Relaxed crystal structures

Ce3As2N2 (C2/m), relaxed in r2SCAN:
{"group": "C2/m", "cell": {"a": 12.378, "b": 3.951, "c": 7.046, "beta": 122.09}, "sites": [["Ce", "2a", 0, 0, 0], ["Ce", "4i", 0.1917, 0, 0.7474], ["As", "4i", 0.4361, 0, 0.6545], ["N", "4i", 0.204, 0, 0.0863]]}

Ce3As2N2 (R-3m), relaxed in r2SCAN:
{"group": "R-3m", "cell": {"a": 4.025, "c": 31.322}, "sites": [["Ce", "3a", 0, 0, 0], ["Ce", "6c", 0, 0, 0.2108], ["As", "6c", 0, 0, 0.3876], ["N", "6c", 0, 0, 0.1393]]}

Th3As2N2 (R-3m), relaxed in r2SCAN:
{"group": "R-3m", "cell": {"a": 4.126, "c": 32.177}, "sites": [["Th", "3a", 0, 0, 0], ["Th", "6c", 0, 0, 0.2114], ["As", "6c", 0, 0, 0.3874], ["N", "6c", 0, 0, 0.1388]]}

Y2GaAs (Cmcm), relaxed in PBEsol:
{"group": "Cmcm", "cell": {"a": 4.142, "b": 22.607, "c": 4.045}, "sites": [["Y", "4c", 0, 0.0661, 0.25], ["Y", "4c", 0, 0.3142, 0.25], ["Ga", "4c", 0, 0.4639, 0.25], ["As", "4c", 0, 0.1886, 0.25]]}
